Relaxed surfaces of ScCa15Se15SbO48 (P1)

Miller indices refer to the conventional cell with roughly a = 12.7 Å, b = 13.5 Å, c = 8.2 Å, alpha = 90.2°, beta = 127.3°, gamma = 89.7°. A slab's termination, or an adsorbate's site, needn't be the most stable one. Unless it was free, the lattice is the bulk crystal's, which may come from another functional.

A (100) slab (30 Ca, 96 O, 2 Sb, 2 Sc and 30 Se atoms), relaxed in r2SCAN with the first 83 atoms held:
160
Lattice="8.204 0 0 0.018 13.5586 0 0 0 34.4769" pbc="T T F"
O 1.269 2.787 11.746
O 5.365 7.335 11.752
O 1.24 9.525 11.779
O 3.581 10.59 12.719
O 3.554 3.948 12.773
O 7.648 6.202 12.807
Sb 1.103 12.404 12.889
O 7.461 12.945 12.89
Se 5.15 4.482 13.003
Se 1.042 5.659 13.014
Se 5.095 11.295 13.01
O 1.872 6.942 13.739
O 5.936 3.183 13.755
O 5.981 10.082 13.792
O 2.083 0.222 13.864
Ca 6.107 0.836 14.027
Ca 2.112 2.503 14.046
Ca 6.174 7.668 14.052
Ca 2.118 9.286 14.099
O 4.777 12.363 14.336
O 0.962 4.624 14.385
O 5.056 5.528 14.364
O 1.239 11.453 14.628
O 4.056 8.084 15.223
O 8.211 8.862 15.216
O 4.056 1.146 15.336
O 0.03 2.1 15.251
Sc 2.888 12.723 15.444
Ca 7.246 11.023 15.547
Ca 7.075 4.226 15.567
Ca 2.984 5.893 15.567
O 3.251 3.536 15.885
O 7.283 6.559 15.874
O 3.329 10.475 15.883
O 7.273 13.35 15.866
Se 8.151 1.026 16.573
Se 8.111 7.842 16.6
Se 4.072 9.126 16.596
O 1.545 0.395 16.716
Se 4.017 2.241 16.66
O 5.637 2.723 16.819
O 1.503 7.302 16.817
O 5.709 9.525 16.764
O 3.775 12.931 17.658
O 3.79 6.194 17.848
O 7.847 3.928 17.862
O 7.885 10.703 17.86
Se 5.374 12.389 17.975
Se 1.251 4.435 18.062
Se 5.38 5.631 18.063
Se 1.29 11.206 18.061
O 6.118 0.113 18.778
O 2.036 3.12 18.777
O 6.21 6.909 18.797
O 2.062 9.899 18.811
Ca 2.317 0.789 19.069
Ca 6.404 2.451 19.123
Ca 2.305 7.588 19.118
Ca 6.412 9.245 19.101
O 5.206 11.329 19.314
O 5.28 4.592 19.425
O 1.196 5.461 19.439
O 1.215 12.258 19.415
O 4.273 2.109 20.236
O 0.224 1.182 20.32
O 0.192 7.974 20.317
O 4.307 8.83 20.291
Ca 3.178 4.204 20.619
Ca 7.3 5.851 20.643
Ca 3.203 10.947 20.61
Ca 7.298 12.651 20.676
O 7.531 3.519 20.942
O 3.426 6.511 20.942
O 7.509 10.309 20.947
O 3.512 13.307 20.858
Se 4.223 1.08 21.611
Se 0.132 2.226 21.685
Se 4.223 7.813 21.675
Se 0.097 9.002 21.689
O 5.838 0.625 21.826
O 1.733 2.752 21.894
O 5.829 7.3 21.9
O 1.705 9.491 21.927
Se 0.686 4.353 7.846
Se 0.708 11.115 7.847
O 7.353 3.696 7.883
Se 4.818 5.758 7.867
O 3.273 6.4 7.895
O 7.379 10.451 7.876
Se 4.845 12.535 7.87
O 3.302 13.182 7.873
O 1.694 3.142 8.505
O 5.82 6.972 8.533
O 1.715 9.909 8.527
O 5.82 0.184 8.558
Ca 1.823 0.868 9.079
Ca 5.93 2.447 9.133
Ca 1.823 7.645 9.113
Ca 5.929 9.237 9.119
O 4.834 4.668 9.226
O 0.707 5.448 9.205
O 4.833 11.429 9.218
O 0.721 12.224 9.189
O 3.778 2.153 10.148
O 7.944 1.21 10.239
O 7.909 7.993 10.228
O 3.804 8.867 10.199
Ca 2.71 4.272 10.382
Ca 6.824 5.849 10.413
Ca 2.735 11.025 10.377
Ca 6.837 12.641 10.479
O 7.033 3.534 10.897
O 2.922 6.56 10.891
O 7.007 10.306 10.911
O 2.992 13.377 10.853
Se 3.767 1.145 11.543
Se 7.872 2.246 11.61
Se 3.754 7.858 11.593
Se 7.841 9.008 11.614
O 5.385 0.67 11.665
O 3.982 10.601 22.881
Sb 1.482 12.368 22.908
O 3.999 3.924 22.966
O 8.095 6.164 23.006
Se 5.598 4.465 23.118
Se 1.491 5.614 23.129
Se 5.521 11.283 23.085
O 7.841 12.842 23.169
O 6.428 3.17 23.834
O 2.365 6.885 23.829
O 6.413 10.05 23.827
O 2.51 0.17 23.864
Ca 6.539 0.821 24.29
Ca 2.576 2.442 24.258
Ca 6.623 7.672 24.279
Ca 2.577 9.223 24.305
O 5.245 12.34 24.43
O 1.441 4.578 24.508
O 5.535 5.501 24.496
O 1.677 11.371 24.605
O 0.453 8.788 25.44
Sc 3.26 12.623 25.381
O 0.561 1.992 25.545
O 4.525 8.166 25.511
Ca 7.69 11.074 25.473
O 4.453 1.127 25.576
Ca 7.541 4.223 25.598
Ca 3.437 5.832 25.609
O 3.671 10.576 26.126
O 3.618 3.535 26.161
O 7.612 6.51 26.167
O 7.632 13.295 26.188
O 2.014 0.007 26.736
Se 0.523 0.84 26.827
O 6.135 2.834 26.765
O 1.957 7.032 26.825
Se 0.431 7.717 26.818
Se 4.632 9.327 26.817
O 6.207 9.863 26.754
Se 4.553 2.292 26.871

A (100) slab (30 Ca, 96 O, 2 Sb, 2 Sc and 30 Se atoms), relaxed in r2SCAN with the first 81 atoms held:
160
Lattice="8.204 0 0 0.018 13.5586 0 0 0 34.3765" pbc="T T F"
O 3.775 12.931 12.449
O 3.79 6.194 12.639
O 7.847 3.928 12.653
O 7.885 10.703 12.651
Se 5.374 12.389 12.766
Se 1.251 4.435 12.853
Se 5.38 5.631 12.854
Se 1.29 11.206 12.852
O 6.118 0.113 13.569
O 2.036 3.12 13.568
O 6.21 6.909 13.588
O 2.062 9.899 13.602
Ca 2.317 0.789 13.861
Ca 6.404 2.451 13.915
Ca 2.305 7.588 13.909
Ca 6.412 9.245 13.892
O 5.206 11.329 14.105
O 5.28 4.592 14.216
O 1.196 5.461 14.23
O 1.215 12.258 14.206
O 4.273 2.109 15.027
O 0.224 1.182 15.111
O 0.192 7.974 15.108
O 4.307 8.83 15.082
Ca 3.178 4.204 15.41
Ca 7.3 5.851 15.434
Ca 3.203 10.947 15.401
Ca 7.298 12.651 15.467
O 3.512 13.307 15.649
O 7.531 3.519 15.733
O 3.426 6.511 15.734
O 7.509 10.309 15.738
Se 4.223 1.08 16.402
Se 0.132 2.226 16.476
Se 4.223 7.813 16.466
Se 0.097 9.002 16.48
O 5.838 0.625 16.618
O 1.733 2.752 16.685
O 5.829 7.3 16.691
O 1.705 9.491 16.718
O 4.019 3.914 17.712
O 8.113 6.168 17.746
O 4.046 10.556 17.658
Sb 1.568 12.37 17.829
O 7.926 12.911 17.829
Se 5.614 4.448 17.942
Se 5.56 11.26 17.95
Se 1.507 5.625 17.953
O 6.4 3.149 18.694
O 2.337 6.908 18.678
O 6.445 10.048 18.731
O 2.548 0.188 18.803
Ca 6.572 0.801 18.966
Ca 2.577 2.469 18.986
Ca 6.639 7.634 18.991
Ca 2.583 9.252 19.039
O 1.427 4.589 19.325
O 5.521 5.493 19.303
O 5.242 12.329 19.275
O 1.703 11.419 19.568
O 0.495 2.066 20.19
O 4.52 8.05 20.163
O 0.472 8.827 20.155
O 4.52 1.112 20.275
Sc 3.353 12.689 20.383
Ca 7.54 4.192 20.506
Ca 3.449 5.859 20.507
Ca 7.711 10.988 20.486
O 3.716 3.502 20.825
O 7.748 6.525 20.813
O 3.794 10.441 20.822
O 7.738 13.315 20.805
Se 0.412 0.992 21.512
Se 0.372 7.808 21.539
Se 4.537 9.092 21.535
Se 4.482 2.206 21.6
O 2.01 0.36 21.655
O 6.174 9.49 21.703
O 6.102 2.688 21.758
O 1.968 7.267 21.756
O 4.239 12.897 22.597
O 3.571 10.297 7.647
Sb 1.005 12.434 7.624
Se 5.094 4.369 7.748
Se 0.977 5.78 7.749
O 3.542 3.749 7.773
O 7.654 6.461 7.783
Se 4.997 11.155 7.758
O 7.418 12.917 8.045
O 6.067 3.131 8.42
O 2.009 6.962 8.418
O 2.096 0.234 8.544
O 6.067 10.044 8.491
Ca 6.116 0.843 9.013
Ca 2.117 2.473 8.99
Ca 6.209 7.716 9.014
O 0.977 4.669 9.098
O 5.119 5.464 9.104
Ca 2.169 9.223 9.069
O 4.726 12.277 9.1
O 1.319 11.443 9.35
O 4.015 1.152 10.139
O 0.009 2.105 10.095
O 4.083 8.033 10.103
O 8.207 8.88 10.063
Sc 2.884 12.704 10.134
Ca 7.263 11.101 10.222
Ca 7.092 4.261 10.276
Ca 3.013 5.856 10.279
O 3.228 3.52 10.78
O 7.293 6.578 10.769
O 3.316 10.412 10.779
O 7.249 13.381 10.826
Se 8.18 1.059 11.447
O 1.567 0.415 11.486
Se 4.032 2.216 11.497
Se 8.152 7.866 11.453
Se 4.118 9.09 11.468
O 5.753 9.517 11.537
O 5.656 2.696 11.573
O 1.552 7.325 11.579
O 0.09 3.907 22.84
O 4.22 6.143 22.827
Se 5.83 12.335 22.828
Se 1.703 4.413 22.948
Se 5.815 5.58 22.947
O 0.132 10.711 22.86
Se 1.761 11.184 22.948
O 6.611 0.066 23.585
O 2.531 3.106 23.635
O 6.677 6.854 23.653
O 2.566 9.879 23.66
Ca 2.793 0.794 24.096
Ca 6.864 2.382 24.111
Ca 2.758 7.582 24.134
Ca 6.864 9.175 24.098
O 5.702 11.307 24.206
O 5.756 4.539 24.316
O 1.683 5.432 24.335
O 1.749 12.227 24.32
O 0.669 1.191 25.269
O 4.763 1.991 25.296
O 0.647 7.986 25.323
O 4.783 8.764 25.341
Ca 7.775 12.549 25.325
Ca 3.647 4.193 25.414
Ca 7.759 5.763 25.42
Ca 3.675 10.953 25.434
O 7.873 3.489 25.997
O 3.762 6.46 26.015
O 7.855 10.306 25.973
O 3.818 13.231 25.966
O 6.344 0.243 26.587
Se 4.8 0.882 26.641
Se 0.676 2.268 26.643
O 2.214 2.924 26.63
O 2.189 9.744 26.648
O 6.309 6.98 26.667
Se 4.78 7.655 26.689
Se 0.647 9.097 26.664
